Relaxed structures: amorphous W52Ir40Pt8

A learned potential made each cell by melting and quenching, and DFT then relaxed it at 0 K.

A cell of the glass, with its volume free (40 Ir, 8 Pt and 52 W atoms), relaxed in r2SCAN:
100
Lattice="11.6182 0 0 0 11.6182 0 0 0 11.6182" pbc="T T T"
W 6.062 7.777 0.272
Pt 2.609 11.418 0.375
Ir 3.952 6.149 0.535
W 9.197 4.569 0.596
W 3.264 8.945 0.684
Ir 0.179 0.718 0.877
W 5.017 1.41 0.864
Pt 1.545 4.84 1.012
W 6.357 5.186 1.096
Ir 7.378 2.803 1.173
W 9.407 10.999 1.248
Ir 8.506 6.914 1.32
Ir 0.607 9.653 1.317
W 11.118 6.647 1.728
W 3.757 3.618 1.978
Pt 9.926 2.227 2.066
Ir 7.158 9.363 2.084
Ir 7.273 0.539 2.302
W 4.944 10.959 2.427
W 0.873 2.79 2.462
W 2.299 7.006 2.506
W 2.792 1.106 2.605
Ir 4.655 8.11 2.694
W 9.858 8.8 2.732
W 2.499 9.893 3.066
Ir 9.387 4.73 3.176
W 6.785 6.806 3.172
W 11.513 11.161 3.341
Ir 4.366 5.606 3.41
Ir 6.684 4.098 3.464
Ir 0.418 5.264 3.644
W 5.086 2.172 3.813
W 0.518 8.188 3.999
Ir 8.948 11.031 3.99
W 8.392 2.229 4.147
W 2.507 3.779 4.375
Ir 8.126 8.45 4.619
W 5.681 9.485 4.553
Ir 10.913 2.984 4.656
Ir 6.463 0.261 4.781
Ir 1.5 1.292 4.867
W 10.118 6.649 4.93
W 3.843 11.542 5.071
Pt 2.309 6.303 5.222
Ir 3.399 8.613 5.248
Ir 7.798 5.667 5.309
W 1.411 10.338 5.504
W 10.706 0.549 5.829
W 4.954 5.018 5.808
W 10.264 9.529 5.789
Ir 3.793 2.454 6.148
Ir 6.815 3.235 6.191
W 0.247 4.849 6.273
Ir 5.984 7.488 6.29
Pt 8.25 0.917 6.515
W 0.321 7.796 6.649
Ir 7.298 9.968 6.644
W 9.342 3.476 6.887
W 0.778 2.283 7.148
W 8.547 7.665 7.139
Ir 5.534 0.793 7.165
Ir 2.604 4.548 7.227
W 4.707 9.823 7.284
Ir 2.673 0.197 7.396
W 4.028 6.681 7.749
Ir 2.293 9.105 7.758
W 7.353 5.406 7.878
W 0.153 10.824 7.857
Ir 10.289 5.928 7.972
W 5.159 3.699 8.308
W 9.009 10.671 8.388
Ir 10.201 1.417 8.456
W 7.466 1.972 8.776
W 6.432 8.27 8.817
Ir 10.396 8.555 8.831
Ir 2.812 2.509 8.888
Pt 1.274 6.884 8.915
W 0.639 4.088 9.139
Ir 6.511 10.893 9.105
W 9.544 3.884 9.409
W 3.593 10.786 9.59
W 1.004 0.856 9.827
Pt 5.069 1.453 9.856
W 3.787 8.156 9.883
W 2.934 5.099 9.96
W 5.573 5.934 9.964
W 8.398 6.817 10.203
W 1.159 9.496 10.155
Ir 7.307 4.1 10.44
Ir 10.545 10.842 10.426
Ir 10.894 5.808 10.693
W 8.028 9.596 10.979
W 9.507 1.564 11.091
Ir 7.217 0.585 11.225
Ir 4.735 3.711 11.171
Ir 11.405 3.214 11.402
Ir 5.412 10.202 11.433
W 2.32 2.458 11.486
Ir 10.285 8.381 11.485
Pt 1.402 7.272 11.584

A cell of the glass, with its volume free (40 Ir, 8 Pt and 52 W atoms), relaxed in r2SCAN:
100
Lattice="11.6236 0 0 0 11.6236 0 0 0 11.6236" pbc="T T T"
W 9.939 3.252 0.081
W 9.606 0.629 0.267
Ir 6.852 0.758 0.33
Ir 0.451 1.637 0.431
W 1.881 10.934 0.664
Pt 2.866 5.589 0.916
Ir 0.138 5.767 0.869
W 1.326 8.057 1.002
W 6.089 8.37 0.966
W 5.173 4.017 1.087
Ir 8.445 10.003 1.081
Ir 2.978 1.772 1.277
Ir 11.16 10.083 1.303
W 9.762 7.723 1.625
Ir 7.619 6.182 1.699
Ir 7.862 2.913 1.929
W 1.026 3.649 2.208
W 6.029 10.619 2.239
Ir 5.015 6.294 2.293
Pt 3.633 8.575 2.335
W 9.926 4.815 2.389
W 5.4 1.801 2.536
Ir 10.32 2.012 2.476
W 8.254 0.448 2.73
Pt 3.482 11.197 2.778
Ir 0.82 0.468 2.862
Ir 3.435 3.861 3.084
Ir 7.69 8.57 3.18
W 2.181 6.277 3.381
Ir 11.493 7.407 3.427
W 1.347 9.579 3.447
W 9.976 9.806 3.526
W 6.375 4.299 3.553
W 8.951 6.352 4.227
W 2.708 1.604 4.297
W 5.337 9.156 4.434
Pt 0.198 2.504 4.522
W 9.165 3.526 4.499
Ir 6.435 6.722 4.545
W 5.193 0.2 4.729
Ir 7.165 1.932 4.674
W 11.564 5.205 4.831
W 4.174 5.531 4.916
Ir 7.611 10.755 4.867
Ir 3.192 8.07 4.988
W 9.636 0.961 5.192
Ir 4.71 2.865 5.346
W 0.547 11.554 5.378
W 2.178 3.965 5.772
W 8.034 8.425 5.851
Ir 0.97 8.912 5.945
W 3.076 10.888 5.875
Ir 10.107 10.173 6.137
W 6.726 4.57 6.216
Pt 10.457 7.482 6.157
Ir 9.273 5.081 6.589
W 5.473 7.308 6.816
W 2.501 6.321 6.925
W 6.045 1.222 6.992
Ir 8.474 2.515 6.958
W 11.168 3.113 6.959
Pt 5.735 10.081 6.954
Ir 1.646 1.44 7.366
Ir 4.46 4.619 7.442
W 0.048 5.546 7.538
W 3.187 8.738 7.61
Ir 8.139 11.333 7.633
Ir 10.577 0.656 7.835
W 0.941 10.571 7.912
Ir 7.465 8.401 8.281
Ir 4.038 2.178 8.375
Ir 1.871 3.93 8.537
Ir 0.616 7.907 8.498
Ir 3.668 11.097 8.484
W 7.092 5.826 8.642
W 10.005 9.39 8.6
Pt 6.533 3.124 8.791
Ir 9.637 6.822 8.846
Ir 9.151 3.954 9.122
Ir 4.334 6.775 9.085
Ir 6.073 0.121 9.447
W 8.573 1.451 9.6
W 11.515 2.231 9.573
W 5.373 9.16 9.705
W 2.261 0.917 10.1
W 4.33 4.364 10.064
Pt 11.486 4.869 10.081
W 1.976 6.49 10.094
W 2.186 9.576 10.153
W 8.185 10.441 10.207
Ir 11.289 11.009 10.299
W 8.104 7.986 10.827
W 11.101 8.366 10.82
W 4.693 1.916 10.962
W 2.058 3.585 11.133
Ir 6.081 6.15 11.056
W 7.299 3.695 11.182
W 9.175 5.686 11.252
Ir 3.755 7.981 11.396
Ir 4.55 10.828 11.6

A cell of the glass, with its volume free (40 Ir, 8 Pt and 52 W atoms), relaxed in r2SCAN:
100
Lattice="11.6182 0 0 0 11.6182 0 0 0 11.6182" pbc="T T T"
Ir 7.515 1.311 0.04
Ir 3.155 6.55 0.049
W 7.766 5.549 0.244
W 6.707 10.481 0.383
Ir 11.292 8.623 0.661
W 0.854 6.187 0.899
W 2.49 1.814 0.995
Ir 1.18 10.883 1.035
Ir 6.452 3.402 1.342
W 5.186 5.691 1.338
Ir 9.735 1.914 1.41
W 3.735 10.857 1.505
Ir 4.394 8.386 1.567
Ir 10.252 4.625 1.811
W 9.574 7.041 1.845
Ir 6.94 7.609 1.841
Ir 8.726 9.627 1.789
Ir 5.515 0.953 2.031
Ir 1.504 4.044 2.165
W 1.846 8.399 2.313
W 10.597 11.204 2.284
Ir 4.035 3.481 2.543
Ir 0.65 1.535 2.671
W 7.888 0.572 2.92
W 3.111 6.013 2.988
W 6.371 9.984 3.007
W 7.242 5.305 3.113
Pt 10.902 8.865 3.356
W 8.726 3.121 3.473
W 3.402 0.912 3.624
Pt 0.327 6.38 3.581
Ir 1.535 10.74 3.609
W 5.269 7.29 3.891
W 6.013 2.614 4.023
Ir 11.36 3.62 4.05
Ir 3.949 9.693 4.002
W 8.316 7.982 4.065
Ir 10.259 1.139 4.359
W 9.507 5.559 4.448
Ir 2.359 4.163 4.873
Ir 4.971 4.819 4.941
W 8.758 10.444 4.867
W 1.624 8.363 4.96
W 5.578 0.163 5.117
W 1.081 1.54 5.314
W 11.42 10.635 5.396
Ir 7.937 1.389 5.527
Ir 6.996 6.475 5.688
Pt 6.154 9.107 5.666
W 7.633 3.961 5.764
W 10.665 7.926 5.819
W 3.739 2.225 5.997
Ir 2.871 11.142 6.002
W 0.357 5.282 6.13
W 10.356 3.184 6.349
Ir 3.702 8.196 6.459
Ir 10.165 0.573 7.041
W 3.42 5.447 7.017
W 8.364 8.388 7.012
Pt 9.406 5.803 7.086
Ir 7.647 10.986 7.197
W 6.109 1.978 7.346
Ir 1.544 3.261 7.351
Pt 1.34 7.271 7.499
Ir 6.09 4.798 7.571
Ir 11.616 9.635 7.607
W 5.013 10.242 7.772
W 5.982 7.498 7.988
W 1.024 0.502 8.074
Ir 3.717 0.763 8.183
Ir 8.488 3.539 8.256
Ir 4.09 3.376 8.482
W 2.403 9.816 8.475
W 11.363 5.02 8.743
W 10.288 7.656 8.846
Pt 10.934 2.458 8.96
W 9.48 10.228 8.952
W 3.628 7.616 9.141
W 8.546 1.146 9.182
W 7.847 5.997 9.295
Ir 7.067 9.462 9.331
Ir 6.168 0.374 9.408
Ir 2.244 5.134 9.473
W 2.056 2.41 9.821
W 5.048 5.444 9.919
W 6.477 3.263 10.056
Ir 0.841 7.321 10.149
Ir 0.254 10.203 10.197
Ir 4.638 9.976 10.534
W 2.467 11.589 10.508
Pt 5.995 7.595 10.89
W 9.178 3.434 11.007
Ir 10.255 5.898 10.956
Pt 8.776 8.223 11.046
W 11.49 1.025 11.162
W 4.788 1.343 11.227
W 2.383 8.999 11.322
Ir 9.398 11.084 11.29
W 3.734 3.827 11.431
W 0.281 3.681 11.458
